Relaxed structures from a DFT study of the ligand transfer O* + CCl4 → O-CCl3* + Cl*, which hands Cl to a top Ti atom (originally bonded to 5 O) on bare rutile TiO2(110)

They can include metastable forms and reference structures, such as a clean host or a free molecule. Learned potentials proposed many of the starting structures, and made any amorphous part.

A slab (H12O78Ti36), relaxed in r2SCAN+rVV10 with the first 54 atoms held:
126
Lattice="10.9719 0 0 3.3121 10.4601 0 0 0 27.5" pbc="T T F"
H 0.693 0.504 6
H 3.074 2.247 6
H 5.455 3.991 6
H 7.835 5.734 6
H 10.216 7.477 6
H 12.597 9.221 6
H 6.201 1.511 6.433
O 2.484 1.582 6.391
O 4.865 3.325 6.391
H 8.581 3.255 6.433
H 10.962 4.998 6.433
O 7.245 5.068 6.391
H 2.371 6.741 6.433
O 9.626 6.812 6.391
H 4.751 8.485 6.433
O 12.007 8.555 6.391
H 7.132 10.228 6.433
O 3.415 10.299 6.391
O 6.676 0.872 7.001
O 9.057 2.615 7.001
O 11.438 4.358 7.001
O 2.846 6.102 7.001
O 5.227 7.845 7.001
O 7.608 9.588 7.001
Ti 0 0 8.27
Ti 5.486 0 8.27
O 9.032 0.152 8.27
O 4.321 1.591 8.27
Ti 2.381 1.743 8.27
Ti 7.867 1.743 8.27
O 11.413 1.895 8.27
O 6.701 3.335 8.27
Ti 4.761 3.487 8.27
Ti 10.247 3.487 8.27
O 2.821 3.639 8.27
O 9.082 5.078 8.27
Ti 1.656 5.23 8.27
Ti 7.142 5.23 8.27
O 5.202 5.382 8.27
O 11.463 6.821 8.27
Ti 4.037 6.973 8.27
Ti 9.523 6.973 8.27
O 7.583 7.125 8.27
O 2.871 8.565 8.27
Ti 6.417 8.717 8.27
Ti 11.903 8.717 8.27
O 9.963 8.869 8.27
O 5.252 10.308 8.27
O 6.676 0.872 9.538
O 9.057 2.615 9.538
O 11.438 4.358 9.538
O 2.846 6.102 9.538
O 5.227 7.845 9.538
O 7.608 9.588 9.538
O 2.403 1.729 10.306
O 4.783 3.473 10.306
O 7.164 5.216 10.306
O 9.545 6.959 10.306
O 11.925 8.703 10.305
O 3.334 10.446 10.305
Ti 1.261 0.793 11.466
Ti 3.641 2.537 11.466
Ti 6.023 4.279 11.466
Ti 8.403 6.023 11.466
Ti 10.783 7.767 11.466
Ti 13.165 9.509 11.466
O 8.644 0.693 11.551
O 4.742 1.026 11.564
O 11.025 2.436 11.551
O 7.123 2.77 11.564
O 2.433 4.179 11.551
O 9.504 4.513 11.564
O 4.814 5.923 11.551
O 11.884 6.256 11.564
O 7.195 7.666 11.551
O 3.293 8 11.564
O 9.575 9.409 11.551
O 5.674 9.743 11.564
Ti 6.733 0.806 11.688
Ti 9.114 2.548 11.688
Ti 11.494 4.293 11.688
Ti 2.903 6.035 11.688
Ti 5.284 7.778 11.688
Ti 7.664 9.522 11.688
O 2.396 1.736 12.843
O 4.777 3.48 12.843
O 7.157 5.223 12.843
O 9.538 6.966 12.843
O 11.918 8.71 12.843
O 3.327 10.453 12.843
O 6.703 0.846 13.528
O 9.084 2.59 13.529
O 11.464 4.333 13.528
O 2.873 6.076 13.528
O 5.254 7.82 13.528
O 7.634 9.563 13.528
Ti 2.4 1.73 14.638
Ti 4.78 3.474 14.638
Ti 7.162 5.216 14.638
Ti 9.542 6.959 14.638
Ti 11.921 8.705 14.638
Ti 3.332 10.445 14.638
O 9.084 0.093 14.969
O 4.312 1.615 14.954
Ti 7.886 1.728 15.017
O 11.464 1.837 14.97
O 6.692 3.358 14.954
Ti 10.267 3.47 15.017
O 2.873 3.58 14.97
O 9.073 5.102 14.954
Ti 1.674 5.216 15.017
O 5.254 5.324 14.97
O 11.454 6.845 14.954
Ti 4.056 6.958 15.017
O 7.634 7.067 14.969
O 2.863 8.589 14.954
Ti 6.437 8.701 15.017
O 10.015 8.81 14.969
O 5.243 10.332 14.954
Ti 8.817 10.445 15.017
O 6.694 0.858 16.079
O 9.075 2.601 16.08
O 11.456 4.344 16.079
O 2.865 6.088 16.08
O 5.245 7.832 16.079
O 7.626 9.575 16.079

A slab (CCl4H12O78Ti36), relaxed in r2SCAN+rVV10 with the first 54 atoms held:
131
Lattice="10.9719 0 0 3.3121 10.4601 0 0 0 27.5" pbc="T T F"
H 0.693 0.504 6
H 3.074 2.247 6
H 5.455 3.991 6
H 7.835 5.734 6
H 10.216 7.477 6
H 12.597 9.221 6
H 6.201 1.511 6.433
O 2.484 1.582 6.391
O 4.865 3.325 6.391
H 8.581 3.255 6.433
H 10.962 4.998 6.433
O 7.245 5.068 6.391
H 2.371 6.741 6.433
O 9.626 6.812 6.391
H 4.751 8.485 6.433
O 12.007 8.555 6.391
H 7.132 10.228 6.433
O 3.415 10.299 6.391
O 6.676 0.872 7.001
O 9.057 2.615 7.001
O 11.438 4.358 7.001
O 2.846 6.102 7.001
O 5.227 7.845 7.001
O 7.608 9.588 7.001
Ti 0 0 8.27
Ti 5.486 0 8.27
O 9.032 0.152 8.27
O 4.321 1.591 8.27
Ti 2.381 1.743 8.27
Ti 7.867 1.743 8.27
O 11.413 1.895 8.27
O 6.701 3.335 8.27
Ti 4.761 3.487 8.27
Ti 10.247 3.487 8.27
O 2.821 3.639 8.27
O 9.082 5.078 8.27
Ti 1.656 5.23 8.27
Ti 7.142 5.23 8.27
O 5.202 5.382 8.27
O 11.463 6.821 8.27
Ti 4.037 6.973 8.27
Ti 9.523 6.973 8.27
O 7.583 7.125 8.27
O 2.871 8.565 8.27
Ti 6.417 8.717 8.27
Ti 11.903 8.717 8.27
O 9.963 8.869 8.27
O 5.252 10.308 8.27
O 6.676 0.872 9.538
O 9.057 2.615 9.538
O 11.438 4.358 9.538
O 2.846 6.102 9.538
O 5.227 7.845 9.538
O 7.608 9.588 9.538
O 2.392 1.732 10.312
O 4.774 3.476 10.304
O 7.16 5.222 10.302
O 9.54 6.966 10.302
O 11.925 8.712 10.303
O 3.334 10.457 10.311
Ti 1.157 0.936 11.492
Ti 3.528 2.672 11.47
Ti 5.914 4.417 11.456
O 4.806 5.927 11.545
Ti 8.301 6.163 11.463
O 7.189 7.671 11.546
Ti 10.684 7.913 11.456
O 9.573 9.418 11.545
Ti 13.07 9.658 11.47
O 8.636 0.701 11.55
O 4.736 1.032 11.563
O 11.018 2.443 11.554
O 7.117 2.777 11.561
O 2.427 4.189 11.55
O 9.497 4.521 11.561
O 11.879 6.263 11.561
O 3.289 8.007 11.563
O 5.669 9.749 11.575
Ti 6.649 0.918 11.684
Ti 9.029 2.662 11.682
Ti 11.412 4.407 11.682
Ti 2.82 6.151 11.684
Ti 5.204 7.888 11.683
Ti 7.581 9.636 11.683
O 4.777 3.484 12.838
O 7.152 5.227 12.839
O 9.535 6.973 12.839
O 11.914 8.71 12.838
O 2.394 1.753 12.855
O 3.311 10.459 12.855
O 6.682 0.87 13.528
O 9.065 2.615 13.525
O 11.444 4.357 13.525
O 2.856 6.103 13.528
O 5.24 7.821 13.523
O 7.636 9.577 13.523
Ti 4.774 3.481 14.629
Ti 7.154 5.222 14.631
Ti 9.538 6.968 14.631
Ti 11.915 8.711 14.629
Ti 2.39 1.735 14.668
Ti 3.329 10.456 14.668
O 9.061 0.101 14.945
O 2.872 3.604 14.945
O 5.247 10.326 14.874
O 4.312 1.633 14.972
Ti 7.879 1.735 15.011
O 11.455 1.849 14.958
O 6.687 3.371 14.96
Ti 10.255 3.488 15.001
O 9.065 5.114 14.965
Ti 1.672 5.225 15.011
O 5.248 5.335 14.968
O 11.443 6.854 14.96
Ti 4.052 6.963 15.011
O 7.627 7.076 14.96
O 2.846 8.594 14.972
Ti 6.436 8.703 14.998
O 10.006 8.819 14.968
Ti 8.814 10.451 15.011
O 6.69 0.864 16.08
O 9.071 2.609 16.072
O 11.45 4.351 16.072
O 2.86 6.094 16.08
O 5.24 7.846 16.072
O 7.613 9.584 16.072
Cl 2.569 1.49 17.563
Cl 3.513 10.213 17.566
C 1.074 1.047 18.46
Cl 11.024 2.441 18.657
Cl 1.561 0.386 20.018

A slab (CCl4H12O78Ti36), relaxed in r2SCAN+rVV10 with the first 54 atoms held:
131
Lattice="10.9719 0 0 3.3121 10.4601 0 0 0 27.5" pbc="T T F"
H 0.693 0.504 6
H 3.074 2.247 6
H 5.455 3.991 6
H 7.835 5.734 6
H 10.216 7.477 6
H 12.597 9.221 6
H 6.201 1.511 6.433
O 2.484 1.582 6.391
O 4.865 3.325 6.391
H 8.581 3.255 6.433
H 10.962 4.998 6.433
O 7.245 5.068 6.391
H 2.371 6.741 6.433
O 9.626 6.812 6.391
H 4.751 8.485 6.433
O 12.007 8.555 6.391
H 7.132 10.228 6.433
O 3.415 10.299 6.391
O 6.676 0.872 7.001
O 9.057 2.615 7.001
O 11.438 4.358 7.001
O 2.846 6.102 7.001
O 5.227 7.845 7.001
O 7.608 9.588 7.001
Ti 0 0 8.27
Ti 5.486 0 8.27
O 9.032 0.152 8.27
O 4.321 1.591 8.27
Ti 2.381 1.743 8.27
Ti 7.867 1.743 8.27
O 11.413 1.895 8.27
O 6.701 3.335 8.27
Ti 4.761 3.487 8.27
Ti 10.247 3.487 8.27
O 2.821 3.639 8.27
O 9.082 5.078 8.27
Ti 1.656 5.23 8.27
Ti 7.142 5.23 8.27
O 5.202 5.382 8.27
O 11.463 6.821 8.27
Ti 4.037 6.973 8.27
Ti 9.523 6.973 8.27
O 7.583 7.125 8.27
O 2.871 8.565 8.27
Ti 6.417 8.717 8.27
Ti 11.903 8.717 8.27
O 9.963 8.869 8.27
O 5.252 10.308 8.27
O 6.676 0.872 9.538
O 9.057 2.615 9.538
O 11.438 4.358 9.538
O 2.846 6.102 9.538
O 5.227 7.845 9.538
O 7.608 9.588 9.538
O 2.398 1.735 10.312
O 4.774 3.474 10.307
O 7.161 5.221 10.302
O 9.541 6.964 10.304
O 11.922 8.707 10.302
O 3.336 10.456 10.306
O 8.639 0.7 11.543
Ti 1.168 0.933 11.483
O 11.018 2.444 11.549
Ti 3.536 2.669 11.482
O 2.428 4.188 11.549
Ti 5.916 4.414 11.458
O 4.807 5.93 11.543
Ti 8.301 6.159 11.464
O 7.189 7.671 11.545
Ti 10.686 7.903 11.464
O 9.572 9.415 11.545
Ti 13.068 9.652 11.457
O 4.737 1.033 11.573
O 7.117 2.777 11.565
O 9.497 4.52 11.565
O 11.879 6.264 11.565
O 3.288 8.008 11.565
O 5.668 9.75 11.573
Ti 6.655 0.914 11.685
Ti 9.034 2.659 11.684
Ti 11.415 4.4 11.682
Ti 2.823 6.144 11.684
Ti 5.203 7.888 11.685
Ti 7.587 9.629 11.685
O 0 0.001 12.841
O 4.773 3.496 12.841
O 7.15 5.23 12.841
O 9.533 6.972 12.842
O 11.914 8.718 12.841
O 2.386 1.75 12.862
O 6.702 0.856 13.526
O 9.07 2.606 13.528
O 11.452 4.35 13.524
O 2.861 6.093 13.528
O 5.244 7.824 13.526
O 7.635 9.563 13.522
Ti 4.776 3.477 14.635
Ti 7.154 5.221 14.634
Ti 9.541 6.961 14.636
Ti 11.921 8.71 14.634
Ti 3.328 10.452 14.635
Ti 2.401 1.728 14.681
O 4.328 1.621 14.907
O 5.233 10.319 14.908
O 9.074 0.1 14.97
Ti 7.882 1.733 15.015
O 11.457 1.839 14.97
O 6.688 3.368 14.958
Ti 10.26 3.477 15.006
O 2.873 3.588 14.97
O 9.066 5.108 14.956
Ti 1.672 5.222 15.005
O 5.25 5.335 14.97
O 11.449 6.853 14.956
Ti 4.052 6.963 15.016
O 7.631 7.075 14.97
O 2.855 8.595 14.957
Ti 6.434 8.698 15.004
O 10.007 8.815 14.97
Ti 8.822 10.445 15.003
O 6.685 0.866 16.076
O 9.071 2.608 16.08
O 11.446 4.358 16.064
O 2.859 6.093 16.08
O 5.241 7.842 16.077
O 7.604 9.604 16.071
Cl 2.799 1.186 17.615
Cl 11.213 2.233 18.498
Cl 2.581 3.944 18.491
C 1.979 2.312 18.763
Cl 2.374 1.779 20.401

A slab (CCl4H12O78Ti36), relaxed in r2SCAN+rVV10 with the first 54 atoms held:
131
Lattice="10.9719 0 0 3.3121 10.4601 0 0 0 27.5" pbc="T T F"
H 0.693 0.504 6
H 3.074 2.247 6
H 5.455 3.991 6
H 7.835 5.734 6
H 10.216 7.477 6
H 12.597 9.221 6
H 6.201 1.511 6.433
O 2.484 1.582 6.391
O 4.865 3.325 6.391
H 8.581 3.255 6.433
H 10.962 4.998 6.433
O 7.245 5.068 6.391
H 2.371 6.741 6.433
O 9.626 6.812 6.391
H 4.751 8.485 6.433
O 12.007 8.555 6.391
H 7.132 10.228 6.433
O 3.415 10.299 6.391
O 6.676 0.872 7.001
O 9.057 2.615 7.001
O 11.438 4.358 7.001
O 2.846 6.102 7.001
O 5.227 7.845 7.001
O 7.608 9.588 7.001
Ti 0 0 8.27
Ti 5.486 0 8.27
O 9.032 0.152 8.27
O 4.321 1.591 8.27
Ti 2.381 1.743 8.27
Ti 7.867 1.743 8.27
O 11.413 1.895 8.27
O 6.701 3.335 8.27
Ti 4.761 3.487 8.27
Ti 10.247 3.487 8.27
O 2.821 3.639 8.27
O 9.082 5.078 8.27
Ti 1.656 5.23 8.27
Ti 7.142 5.23 8.27
O 5.202 5.382 8.27
O 11.463 6.821 8.27
Ti 4.037 6.973 8.27
Ti 9.523 6.973 8.27
O 7.583 7.125 8.27
O 2.871 8.565 8.27
Ti 6.417 8.717 8.27
Ti 11.903 8.717 8.27
O 9.963 8.869 8.27
O 5.252 10.308 8.27
O 6.676 0.872 9.538
O 9.057 2.615 9.538
O 11.438 4.358 9.538
O 2.846 6.102 9.538
O 5.227 7.845 9.538
O 7.608 9.588 9.538
O 2.406 1.735 10.311
O 4.777 3.47 10.311
O 7.159 5.215 10.303
O 9.544 6.962 10.302
O 11.924 8.704 10.302
O 3.337 10.451 10.303
O 8.643 0.694 11.548
Ti 1.269 0.801 11.47
Ti 3.641 2.538 11.492
Ti 6.013 4.274 11.47
O 4.811 5.923 11.55
Ti 8.398 6.021 11.456
O 7.194 7.667 11.548
Ti 10.783 7.768 11.464
O 9.575 9.41 11.548
Ti 13.169 9.513 11.457
O 4.742 1.026 11.566
O 11.024 2.438 11.55
O 7.125 2.769 11.562
O 2.432 4.182 11.562
O 9.5 4.512 11.557
O 11.883 6.258 11.558
O 3.295 8.003 11.558
O 5.673 9.741 11.563
Ti 6.732 0.807 11.681
Ti 9.115 2.547 11.684
Ti 11.49 4.296 11.683
Ti 2.903 6.036 11.682
Ti 5.283 7.78 11.684
Ti 7.664 9.521 11.681
O 7.157 5.228 12.836
O 9.537 6.967 12.838
O 11.92 8.711 12.839
O 3.323 10.455 12.838
O 2.394 1.724 12.855
O 4.788 3.478 12.853
O 6.703 0.843 13.524
O 9.088 2.587 13.528
O 11.444 4.343 13.523
O 2.869 6.099 13.523
O 5.251 7.816 13.527
O 7.636 9.562 13.525
Ti 7.162 5.216 14.627
Ti 9.54 6.96 14.631
Ti 11.924 8.706 14.631
Ti 3.332 10.447 14.63
Ti 2.403 1.732 14.667
Ti 4.777 3.471 14.667
O 4.31 1.616 14.949
O 6.707 3.364 14.933
O 2.86 3.6 14.881
O 5.235 10.322 14.939
O 9.079 0.094 14.969
Ti 7.887 1.731 15.011
O 11.454 1.833 14.982
Ti 10.263 3.475 15.012
O 9.074 5.107 14.958
Ti 1.67 5.223 14.999
O 5.262 5.331 14.976
O 11.452 6.849 14.951
Ti 4.054 6.962 15.01
O 7.636 7.072 14.965
O 2.859 8.59 14.961
Ti 6.435 8.701 15.01
O 10.015 8.812 14.973
Ti 8.824 10.437 15
O 6.691 0.861 16.072
O 9.071 2.606 16.081
O 11.462 4.344 16.072
O 2.864 6.081 16.072
O 5.244 7.833 16.079
O 7.626 9.577 16.072
Cl 2.241 2.012 17.577
Cl 4.649 3.694 17.556
C 3.749 2.426 18.463
Cl 4.741 1.012 18.667
Cl 3.287 3.112 20.018

A slab (CCl4H12O78Ti36), relaxed in r2SCAN+rVV10 with the first 54 atoms held:
131
Lattice="10.9719 0 0 3.3121 10.4601 0 0 0 27.5" pbc="T T F"
H 0.693 0.504 6
H 3.074 2.247 6
H 5.455 3.991 6
H 7.835 5.734 6
H 10.216 7.477 6
H 12.597 9.221 6
H 6.201 1.511 6.433
O 2.484 1.582 6.391
O 4.865 3.325 6.391
H 8.581 3.255 6.433
H 10.962 4.998 6.433
O 7.245 5.068 6.391
H 2.371 6.741 6.433
O 9.626 6.812 6.391
H 4.751 8.485 6.433
O 12.007 8.555 6.391
H 7.132 10.228 6.433
O 3.415 10.299 6.391
O 6.676 0.872 7.001
O 9.057 2.615 7.001
O 11.438 4.358 7.001
O 2.846 6.102 7.001
O 5.227 7.845 7.001
O 7.608 9.588 7.001
Ti 0 0 8.27
Ti 5.486 0 8.27
O 9.032 0.152 8.27
O 4.321 1.591 8.27
Ti 2.381 1.743 8.27
Ti 7.867 1.743 8.27
O 11.413 1.895 8.27
O 6.701 3.335 8.27
Ti 4.761 3.487 8.27
Ti 10.247 3.487 8.27
O 2.821 3.639 8.27
O 9.082 5.078 8.27
Ti 1.656 5.23 8.27
Ti 7.142 5.23 8.27
O 5.202 5.382 8.27
O 11.463 6.821 8.27
Ti 4.037 6.973 8.27
Ti 9.523 6.973 8.27
O 7.583 7.125 8.27
O 2.871 8.565 8.27
Ti 6.417 8.717 8.27
Ti 11.903 8.717 8.27
O 9.963 8.869 8.27
O 5.252 10.308 8.27
O 6.676 0.872 9.538
O 9.057 2.615 9.538
O 11.438 4.358 9.538
O 2.846 6.102 9.538
O 5.227 7.845 9.538
O 7.608 9.588 9.538
O 2.385 1.714 10.321
O 4.764 3.465 10.286
O 7.162 5.225 10.289
O 9.538 6.965 10.289
O 11.943 8.714 10.286
O 3.356 10.459 10.32
Ti 5.967 4.27 11.414
Ti 10.811 7.818 11.42
O 4.75 1.008 11.548
Ti 3.528 2.497 11.513
O 7.121 2.768 11.548
O 2.428 4.2 11.537
O 4.804 5.934 11.533
Ti 8.389 6.043 11.461
Ti 2.901 6.055 11.507
O 11.891 6.256 11.534
O 7.188 7.677 11.54
O 9.564 9.412 11.524
Ti 7.656 9.542 11.51
Ti 13.222 9.625 11.505
O 8.634 0.704 11.55
O 11.014 2.456 11.571
O 9.503 4.52 11.552
O 3.304 7.982 11.568
O 5.688 9.721 11.59
Ti 1.228 0.843 11.724
Ti 6.706 0.833 11.686
Ti 9.095 2.571 11.67
Ti 11.478 4.323 11.69
Ti 5.257 7.829 11.701
O 4.794 3.506 12.812
O 7.15 5.239 12.824
O 9.53 6.972 12.831
O 11.896 8.691 12.811
O 2.42 1.739 12.875
O 3.314 10.438 12.874
O 6.699 0.855 13.528
O 9.063 2.624 13.527
O 11.442 4.363 13.535
O 2.842 6.055 13.49
O 7.673 9.572 13.495
O 5.267 7.8 13.59
Ti 4.782 3.465 14.591
Ti 7.143 5.243 14.608
Ti 9.541 6.97 14.617
Ti 11.932 8.714 14.591
Ti 3.885 6.83 14.733
Ti 6.596 8.842 14.738
O 9.032 0.082 14.857
O 4.377 1.639 14.859
O 11.461 1.844 14.903
O 6.697 3.387 14.942
O 2.881 3.622 14.877
O 11.427 6.83 14.944
O 2.871 8.522 14.857
O 5.252 10.267 14.912
Ti 5.577 0.031 15.013
Ti 7.9 1.751 14.994
Ti 10.24 3.461 14.996
O 9.054 5.12 14.962
Ti 12.571 5.181 15.014
O 5.244 5.377 14.964
O 7.594 7.104 14.976
O 10.016 8.822 14.954
Ti 3.331 10.44 15.019
Ti 2.416 1.766 15.058
O 2.852 6.092 16.01
O 7.627 9.597 16.007
O 6.719 0.886 16.097
O 9.083 2.589 16.077
O 11.436 4.317 16.094
O 5.236 7.839 16.424
Cl 2.563 1.819 17.287
Cl 14.12 10.309 17.277
C 5.199 7.899 17.639
Cl 6.218 8.898 18.546
Cl 4.151 6.939 18.569

A slab (CCl4H12O78Ti36), relaxed in r2SCAN+rVV10 with the first 54 atoms held:
131
Lattice="10.9719 0 0 3.3121 10.4601 0 0 0 27.5" pbc="T T F"
H 0.693 0.504 6
H 3.074 2.247 6
H 5.455 3.991 6
H 7.835 5.734 6
H 10.216 7.477 6
H 12.597 9.221 6
H 6.201 1.511 6.433
O 2.484 1.582 6.391
O 4.865 3.325 6.391
H 8.581 3.255 6.433
H 10.962 4.998 6.433
O 7.245 5.068 6.391
H 2.371 6.741 6.433
O 9.626 6.812 6.391
H 4.751 8.485 6.433
O 12.007 8.555 6.391
H 7.132 10.228 6.433
O 3.415 10.299 6.391
O 6.676 0.872 7.001
O 9.057 2.615 7.001
O 11.438 4.358 7.001
O 2.846 6.102 7.001
O 5.227 7.845 7.001
O 7.608 9.588 7.001
Ti 0 0 8.27
Ti 5.486 0 8.27
O 9.032 0.152 8.27
O 4.321 1.591 8.27
Ti 2.381 1.743 8.27
Ti 7.867 1.743 8.27
O 11.413 1.895 8.27
O 6.701 3.335 8.27
Ti 4.761 3.487 8.27
Ti 10.247 3.487 8.27
O 2.821 3.639 8.27
O 9.082 5.078 8.27
Ti 1.656 5.23 8.27
Ti 7.142 5.23 8.27
O 5.202 5.382 8.27
O 11.463 6.821 8.27
Ti 4.037 6.973 8.27
Ti 9.523 6.973 8.27
O 7.583 7.125 8.27
O 2.871 8.565 8.27
Ti 6.417 8.717 8.27
Ti 11.903 8.717 8.27
O 9.963 8.869 8.27
O 5.252 10.308 8.27
O 6.676 0.872 9.538
O 9.057 2.615 9.538
O 11.438 4.358 9.538
O 2.846 6.102 9.538
O 5.227 7.845 9.538
O 7.608 9.588 9.538
O 2.399 1.734 10.312
O 4.774 3.473 10.307
O 7.161 5.22 10.303
O 9.541 6.964 10.304
O 11.922 8.707 10.303
O 3.336 10.454 10.306
O 8.639 0.7 11.542
Ti 1.163 0.938 11.48
O 11.018 2.442 11.548
Ti 3.534 2.673 11.481
O 2.428 4.187 11.549
Ti 5.915 4.417 11.458
O 4.808 5.929 11.542
Ti 8.3 6.162 11.464
O 7.189 7.67 11.544
Ti 10.682 7.908 11.464
O 9.573 9.416 11.543
Ti 13.066 9.653 11.458
O 4.738 1.032 11.573
O 7.118 2.776 11.565
O 9.498 4.519 11.565
O 11.88 6.263 11.565
O 3.289 8.006 11.565
O 5.67 9.749 11.573
Ti 6.652 0.916 11.684
Ti 9.031 2.661 11.684
Ti 11.413 4.405 11.682
Ti 2.821 6.149 11.684
Ti 5.203 7.889 11.684
Ti 7.582 9.634 11.685
O 0.001 0 12.84
O 4.774 3.495 12.84
O 7.151 5.229 12.84
O 9.534 6.971 12.841
O 11.914 8.717 12.84
O 2.386 1.75 12.862
O 6.702 0.856 13.525
O 9.07 2.606 13.527
O 11.452 4.349 13.523
O 2.861 6.093 13.528
O 5.244 7.824 13.526
O 7.634 9.564 13.522
Ti 4.776 3.476 14.635
Ti 7.155 5.22 14.634
Ti 9.542 6.959 14.635
Ti 11.921 8.71 14.634
Ti 3.33 10.451 14.635
Ti 2.401 1.728 14.678
O 4.328 1.621 14.907
O 5.233 10.318 14.907
O 9.074 0.1 14.969
Ti 7.884 1.732 15.015
O 11.457 1.839 14.968
O 6.689 3.368 14.957
Ti 10.262 3.476 15.006
O 2.873 3.588 14.968
O 9.067 5.108 14.956
Ti 1.674 5.222 15.006
O 5.251 5.335 14.97
O 11.45 6.853 14.956
Ti 4.054 6.963 15.016
O 7.632 7.075 14.97
O 2.855 8.595 14.957
Ti 6.436 8.697 15.003
O 10.008 8.815 14.97
Ti 8.823 10.446 15.004
O 6.686 0.865 16.076
O 9.072 2.608 16.08
O 11.446 4.359 16.064
O 2.859 6.094 16.08
O 5.241 7.842 16.077
O 7.605 9.603 16.071
Cl 2.802 1.181 17.624
Cl 11.215 2.234 18.497
Cl 2.585 3.943 18.489
C 1.981 2.312 18.766
Cl 2.371 1.786 20.408

A slab (CCl4H12O78Ti36), relaxed in r2SCAN+rVV10 with the first 54 atoms held:
131
Lattice="10.9719 0 0 3.3121 10.4601 0 0 0 27.5" pbc="T T F"
H 0.693 0.504 6
H 3.074 2.247 6
H 5.455 3.991 6
H 7.835 5.734 6
H 10.216 7.477 6
H 12.597 9.221 6
H 6.201 1.511 6.433
O 2.484 1.582 6.391
O 4.865 3.325 6.391
H 8.581 3.255 6.433
H 10.962 4.998 6.433
O 7.245 5.068 6.391
H 2.371 6.741 6.433
O 9.626 6.812 6.391
H 4.751 8.485 6.433
O 12.007 8.555 6.391
H 7.132 10.228 6.433
O 3.415 10.299 6.391
O 6.676 0.872 7.001
O 9.057 2.615 7.001
O 11.438 4.358 7.001
O 2.846 6.102 7.001
O 5.227 7.845 7.001
O 7.608 9.588 7.001
Ti 0 0 8.27
Ti 5.486 0 8.27
O 9.032 0.152 8.27
O 4.321 1.591 8.27
Ti 2.381 1.743 8.27
Ti 7.867 1.743 8.27
O 11.413 1.895 8.27
O 6.701 3.335 8.27
Ti 4.761 3.487 8.27
Ti 10.247 3.487 8.27
O 2.821 3.639 8.27
O 9.082 5.078 8.27
Ti 1.656 5.23 8.27
Ti 7.142 5.23 8.27
O 5.202 5.382 8.27
O 11.463 6.821 8.27
Ti 4.037 6.973 8.27
Ti 9.523 6.973 8.27
O 7.583 7.125 8.27
O 2.871 8.565 8.27
Ti 6.417 8.717 8.27
Ti 11.903 8.717 8.27
O 9.963 8.869 8.27
O 5.252 10.308 8.27
O 6.676 0.872 9.538
O 9.057 2.615 9.538
O 11.438 4.358 9.538
O 2.846 6.102 9.538
O 5.227 7.845 9.538
O 7.608 9.588 9.538
O 2.393 1.73 10.312
O 4.776 3.474 10.304
O 7.161 5.22 10.303
O 9.542 6.963 10.303
O 11.927 8.71 10.304
O 3.335 10.455 10.311
O 8.638 0.699 11.55
Ti 1.164 0.925 11.493
Ti 3.534 2.663 11.47
O 2.429 4.187 11.55
Ti 5.921 4.408 11.456
O 4.808 5.925 11.544
Ti 8.307 6.155 11.464
O 7.192 7.67 11.546
Ti 10.692 7.903 11.457
O 9.574 9.416 11.545
Ti 13.077 9.648 11.471
O 4.737 1.031 11.565
O 11.02 2.442 11.554
O 7.118 2.776 11.562
O 9.498 4.52 11.562
O 11.88 6.263 11.562
O 3.29 8.006 11.564
O 5.669 9.748 11.575
Ti 6.655 0.912 11.685
Ti 9.037 2.653 11.683
Ti 11.416 4.399 11.683
Ti 2.825 6.142 11.685
Ti 5.207 7.881 11.684
Ti 7.588 9.628 11.684
O 4.778 3.483 12.838
O 7.153 5.226 12.84
O 9.536 6.971 12.841
O 11.915 8.709 12.839
O 2.395 1.752 12.856
O 3.313 10.457 12.856
O 6.684 0.866 13.529
O 9.069 2.612 13.526
O 11.447 4.353 13.526
O 2.859 6.1 13.529
O 5.242 7.818 13.524
O 7.639 9.573 13.524
Ti 4.777 3.477 14.63
Ti 7.155 5.22 14.632
Ti 9.54 6.965 14.632
Ti 11.916 8.71 14.631
Ti 2.391 1.735 14.669
Ti 3.333 10.453 14.669
O 9.062 0.099 14.948
O 2.874 3.601 14.947
O 5.249 10.324 14.873
O 4.314 1.63 14.971
Ti 7.879 1.73 15.013
O 11.456 1.846 14.957
O 6.689 3.368 14.959
Ti 10.254 3.486 15.002
O 9.066 5.11 14.965
Ti 1.672 5.222 15.014
O 5.249 5.333 14.971
O 11.444 6.851 14.961
Ti 4.053 6.959 15.012
O 7.629 7.073 14.964
O 2.847 8.591 14.972
Ti 6.437 8.701 15
O 10.008 8.817 14.971
Ti 8.814 10.448 15.011
O 6.689 0.863 16.081
O 9.071 2.607 16.073
O 11.45 4.348 16.074
O 2.861 6.093 16.082
O 5.241 7.844 16.072
O 7.615 9.582 16.073
Cl 2.572 1.501 17.555
Cl 3.52 10.218 17.568
C 1.08 1.056 18.456
Cl 11.029 2.448 18.651
Cl 1.573 0.399 20.013
